Relaxed surfaces of YGe3 (Cmcm)

Miller indices refer to the conventional cell with roughly a = 4.0 Å, b = 21.1 Å, c = 3.9 Å. A slab's termination, or an adsorbate's site, needn't be the most stable one. Unless it was free, the lattice is the bulk crystal's, which may come from another functional.

A (131) slab with N added as an adsorbate (18 Ge, 1 N and 6 Y atoms), relaxed in RPBE with the first 13 atoms held:
25
Lattice="5.6952 0 0 1.2829 11.4431 0 0 0 21.5414" pbc="T T F"
Ge 3.73 9.769 6.432
Ge 3.672 1.828 6.538
Ge 1.067 1.829 6.553
Y 6.525 10.669 6.877
Y 5.105 7.002 6.997
Ge 2.248 7.877 7.071
Ge 0.869 4.204 7.415
Ge 3.823 4.199 7.361
Ge 0.972 0.801 9.102
Ge 3.825 0.815 9.091
Ge 6.579 8.749 9.164
Y 2.378 5.872 9.429
Y 3.693 9.582 9.612
Ge 0.895 3.233 9.933
Ge 5.225 6.63 9.877
Ge 3.793 3.236 9.974
Ge 3.742 7.576 11.735
Ge 5.266 11.16 11.657
Ge 2.276 11.292 11.691
Y 0.924 8.218 12.18
Y 5.285 4.846 12.34
Ge 3.812 2.093 12.468
Ge 1.199 2.243 12.474
Ge 2.608 5.646 13.089
N 0.925 6.308 13.338

A (131) slab with N added as an adsorbate (18 Ge, 1 N and 6 Y atoms), relaxed in RPBE with the first 13 atoms held:
25
Lattice="5.6952 0 0 1.2829 11.4431 0 0 0 21.5414" pbc="T T F"
Ge 3.73 9.769 6.432
Ge 3.672 1.828 6.538
Ge 1.067 1.829 6.553
Y 6.525 10.669 6.877
Y 5.105 7.002 6.997
Ge 2.248 7.877 7.071
Ge 0.869 4.204 7.415
Ge 3.823 4.199 7.361
Ge 0.972 0.801 9.102
Ge 3.825 0.815 9.091
Ge 6.579 8.749 9.164
Y 2.378 5.872 9.429
Y 3.693 9.582 9.612
Ge 0.945 3.163 9.866
Ge 3.886 3.223 9.978
Ge 5.025 6.906 9.976
Ge 5.434 11.175 11.576
N 1.771 6.08 11.66
Ge 2.433 11.34 11.66
Y 1.431 8.298 12.007
Y 5.681 4.879 12.087
Ge 4.063 2.143 12.477
Ge 1.417 2.247 12.465
Ge 4.381 7.82 12.453
Ge 2.918 5.844 13.202

A (131) slab (18 Ge and 6 Y atoms), relaxed in RPBE with the first 13 atoms held:
24
Lattice="5.6952 0 0 1.2829 11.4431 0 0 0 21.5414" pbc="T T F"
Ge 3.73 9.769 6.432
Ge 3.672 1.828 6.538
Ge 1.067 1.829 6.553
Y 6.525 10.669 6.877
Y 5.105 7.002 6.997
Ge 2.248 7.877 7.071
Ge 0.869 4.204 7.415
Ge 3.823 4.199 7.361
Ge 0.972 0.801 9.102
Ge 3.825 0.815 9.091
Ge 6.579 8.749 9.164
Y 2.378 5.872 9.429
Y 3.693 9.582 9.612
Ge 3.798 3.222 9.933
Ge 5.185 6.719 9.88
Ge 0.974 3.21 9.956
Ge 5.205 11.261 11.619
Ge 2.224 11.255 11.656
Ge 3.818 7.583 11.972
Y 0.965 8.455 12.043
Y 5.233 4.79 12.153
Ge 1.105 2.181 12.483
Ge 3.704 2.2 12.472
Ge 2.327 5.695 12.609

A (021) slab (12 Ge and 4 Y atoms), relaxed in RPBE:
16
Lattice="4.093 0 0 2.0465 11.3315 0 0 0 21.7315" pbc="T T F"
Ge 4.093 2.808 7.825
Ge 4.093 9.237 7.792
Y 2.046 11.244 8.628
Ge 4.093 5.106 8.7
Y 2.046 7.378 9.225
Ge 2.046 2.015 9.438
Ge 2.046 4.396 10.283
Ge 4.093 9.698 10.282
Ge 4.093 1.399 11.448
Ge 4.093 7.429 11.449
Ge 4.093 3.78 12.294
Y 2.046 9.749 12.507
Ge 2.046 0.69 13.031
Y 2.046 5.883 13.104
Ge 2.046 2.988 13.906
Ge 4.093 7.89 13.939

A (021) slab with N added as an adsorbate (24 Ge, 1 N and 8 Y atoms), relaxed in RPBE with the first 16 atoms held:
33
Lattice="8.186 0 0 2.0465 11.3315 0 0 0 21.7315" pbc="T T F"
Ge 4.093 9.237 6.542
Ge 8.186 9.237 6.542
Ge 4.093 2.808 6.575
Ge 8.186 2.808 6.575
Y 2.046 11.244 7.378
Y 6.139 11.244 7.378
Ge 4.093 5.106 7.45
Ge 8.186 5.106 7.45
Y 2.046 7.378 7.975
Y 6.139 7.378 7.975
Ge 2.046 2.015 8.188
Ge 6.139 2.015 8.188
Ge 2.046 4.396 9.033
Ge 6.139 4.396 9.033
Ge 4.093 9.698 9.032
Ge 8.186 9.698 9.032
Ge 4.079 1.369 10.15
Ge 8.204 1.428 10.173
Ge 4.091 7.501 10.235
Ge 8.187 7.396 10.257
Ge 4.101 3.731 10.991
Ge 8.18 3.811 11.054
Y 2.007 9.773 11.236
Y 6.181 9.752 11.24
Ge 2.049 0.647 11.745
Ge 6.138 0.672 11.733
Y 2.247 5.901 12.077
Y 5.935 5.909 12.089
Ge 2.062 2.933 12.602
Ge 6.13 2.948 12.625
Ge 8.192 7.895 12.717
Ge 4.084 8.153 12.876
N 4.087 6.313 13.231

A (021) slab with N added as an adsorbate (24 Ge, 1 N and 8 Y atoms), relaxed in RPBE with the first 16 atoms held:
33
Lattice="8.186 0 0 2.0465 11.3315 0 0 0 21.7315" pbc="T T F"
Ge 4.093 9.237 6.542
Ge 8.186 9.237 6.542
Ge 4.093 2.808 6.575
Ge 8.186 2.808 6.575
Y 2.046 11.244 7.378
Y 6.139 11.244 7.378
Ge 4.093 5.106 7.45
Ge 8.186 5.106 7.45
Y 2.046 7.378 7.975
Y 6.139 7.378 7.975
Ge 2.046 2.015 8.188
Ge 6.139 2.015 8.188
Ge 2.046 4.396 9.033
Ge 6.139 4.396 9.033
Ge 4.093 9.698 9.032
Ge 8.186 9.698 9.032
Ge 4.091 1.388 10.171
Ge 4.16 7.441 10.216
Ge 8.118 7.439 10.212
Ge 8.181 1.434 10.267
Ge 4.099 3.741 11.087
Ge 8.16 3.812 11.093
Y 6.141 9.812 11.21
Y 2.043 9.677 11.276
Y 2.045 5.881 11.745
Ge 2.055 0.65 11.771
Ge 6.122 0.672 11.784
Y 6.132 5.867 11.828
Ge 2.029 2.963 12.634
Ge 6.138 2.989 12.676
N 2.04 7.991 12.8
Ge 3.995 7.859 12.886
Ge 8.273 7.858 12.881

A (041) slab (18 Ge and 6 Y atoms), relaxed in RPBE:
24
Lattice="4.093 0 0 2.0465 13.2458 0 0 0 24.8707" pbc="T T F"
Ge 4.093 7.609 8.079
Ge 2.048 1.626 8.757
Ge 4.094 3.246 8.963
Y 2.049 5.585 9.039
Ge 2.046 12.299 9.297
Y 2.047 9.323 9.44
Ge 4.094 7.412 10.623
Ge 4.093 1.043 10.826
Ge 4.092 11.171 10.817
Ge 4.095 4.911 11.136
Y 2.048 2.916 12.057
Ge 2.046 10.04 12.425
Ge 4.094 13.122 12.446
Y 2.045 7 12.814
Ge 4.091 5.005 13.734
Ge 4.093 8.873 14.045
Ge 2.047 11.99 14.054
Ge 4.092 2.504 14.248
Y 2.046 0.593 15.431
Ge 4.094 10.863 15.574
Y 2.044 4.331 15.832
Ge 4.092 6.669 15.908
Ge 2.045 8.29 16.114
Ge 4.093 2.307 16.792

A (041) slab with N added as an adsorbate (36 Ge, 1 N and 12 Y atoms), relaxed in RPBE with the first 30 atoms held:
49
Lattice="8.186 0 0 2.0465 13.2458 0 0 0 24.8707" pbc="T T F"
Ge 4.093 7.609 6.829
Ge 8.186 7.609 6.829
Ge 2.048 1.626 7.507
Ge 6.141 1.626 7.507
Ge 4.094 3.246 7.713
Ge 8.187 3.246 7.713
Y 2.049 5.585 7.789
Y 6.142 5.585 7.789
Ge 2.046 12.299 8.047
Ge 6.139 12.299 8.047
Y 2.047 9.323 8.19
Y 6.14 9.323 8.19
Ge 4.094 7.412 9.373
Ge 8.187 7.412 9.373
Ge 4.093 1.043 9.576
Ge 8.186 1.043 9.576
Ge 4.092 11.171 9.567
Ge 8.185 11.171 9.567
Ge 4.095 4.911 9.886
Ge 8.188 4.911 9.886
Y 2.048 2.916 10.807
Y 6.141 2.916 10.807
Ge 2.046 10.04 11.175
Ge 6.139 10.04 11.175
Ge 4.094 13.122 11.196
Ge 8.187 13.122 11.196
Y 2.045 7 11.564
Y 6.138 7 11.564
Ge 4.091 5.005 12.484
Ge 8.184 5.005 12.484
Ge 4.098 8.873 12.772
Ge 8.182 8.897 12.783
Ge 2.043 11.975 12.814
Ge 6.14 11.972 12.819
Ge 4.136 2.507 13.012
Ge 8.139 2.507 13.014
Y 2.045 0.603 14.145
Y 6.136 0.566 14.15
Ge 4.069 10.832 14.346
Ge 8.203 10.866 14.358
Y 2.043 4.272 14.593
Y 6.14 4.396 14.573
Ge 4.065 6.675 14.649
Ge 8.209 6.704 14.616
Ge 2.069 8.367 14.85
Ge 6.115 8.27 14.853
Ge 4.037 2.24 15.699
Ge 8.238 2.244 15.701
N 2.045 2.321 15.676

A (041) slab with N added as an adsorbate (36 Ge, 1 N and 12 Y atoms), relaxed in RPBE with the first 30 atoms held:
49
Lattice="8.186 0 0 2.0465 13.2458 0 0 0 24.8707" pbc="T T F"
Ge 4.093 7.609 6.829
Ge 8.186 7.609 6.829
Ge 2.048 1.626 7.507
Ge 6.141 1.626 7.507
Ge 4.094 3.246 7.713
Ge 8.187 3.246 7.713
Y 2.049 5.585 7.789
Y 6.142 5.585 7.789
Ge 2.046 12.299 8.047
Ge 6.139 12.299 8.047
Y 2.047 9.323 8.19
Y 6.14 9.323 8.19
Ge 4.094 7.412 9.373
Ge 8.187 7.412 9.373
Ge 4.093 1.043 9.576
Ge 8.186 1.043 9.576
Ge 4.092 11.171 9.567
Ge 8.185 11.171 9.567
Ge 4.095 4.911 9.886
Ge 8.188 4.911 9.886
Y 2.048 2.916 10.807
Y 6.141 2.916 10.807
Ge 2.046 10.04 11.175
Ge 6.139 10.04 11.175
Ge 4.094 13.122 11.196
Ge 8.187 13.122 11.196
Y 2.045 7 11.564
Y 6.138 7 11.564
Ge 4.091 5.005 12.484
Ge 8.184 5.005 12.484
Ge 4.099 8.875 12.748
Ge 2.044 11.988 12.74
Ge 6.139 12.033 12.749
Ge 8.186 8.855 12.762
Ge 4.089 2.473 13.053
Ge 8.187 2.619 13.115
Ge 4.115 10.869 14.251
Ge 8.172 10.862 14.252
Y 1.856 0.601 14.429
Y 6.322 0.602 14.416
Y 2.096 4.4 14.577
Y 6.084 4.398 14.573
Ge 4.073 6.743 14.61
Ge 8.165 6.689 14.649
Ge 1.999 8.34 14.842
Ge 6.136 8.348 14.832
N 8.179 0.695 15.583
Ge 4.092 2.359 15.594
Ge 8.178 2.577 15.781

A (041) slab (36 Ge and 12 Y atoms), relaxed in RPBE with the first 30 atoms held:
48
Lattice="8.186 0 0 2.0465 13.2458 0 0 0 24.8707" pbc="T T F"
Ge 4.093 7.609 6.829
Ge 8.186 7.609 6.829
Ge 2.048 1.626 7.507
Ge 6.141 1.626 7.507
Ge 4.094 3.246 7.713
Ge 8.187 3.246 7.713
Y 2.049 5.585 7.789
Y 6.142 5.585 7.789
Ge 2.046 12.299 8.047
Ge 6.139 12.299 8.047
Y 2.047 9.323 8.19
Y 6.14 9.323 8.19
Ge 4.094 7.412 9.373
Ge 8.187 7.412 9.373
Ge 4.093 1.043 9.576
Ge 8.186 1.043 9.576
Ge 4.092 11.171 9.567
Ge 8.185 11.171 9.567
Ge 4.095 4.911 9.886
Ge 8.188 4.911 9.886
Y 2.048 2.916 10.807
Y 6.141 2.916 10.807
Ge 2.046 10.04 11.175
Ge 6.139 10.04 11.175
Ge 4.094 13.122 11.196
Ge 8.187 13.122 11.196
Y 2.045 7 11.564
Y 6.138 7 11.564
Ge 4.091 5.005 12.484
Ge 8.184 5.005 12.484
Ge 4.097 8.872 12.792
Ge 8.185 8.865 12.799
Ge 2.043 11.99 12.8
Ge 6.139 11.99 12.8
Ge 4.09 2.507 13.002
Ge 8.184 2.506 13.004
Y 2.045 0.596 14.18
Y 6.14 0.596 14.18
Ge 4.102 10.858 14.318
Ge 8.182 10.857 14.32
Y 2.043 4.337 14.582
Y 6.135 4.338 14.584
Ge 4.081 6.668 14.656
Ge 8.166 6.658 14.673
Ge 2.021 8.277 14.862
Ge 6.126 8.298 14.862
Ge 4.091 2.307 15.544
Ge 8.184 2.306 15.544
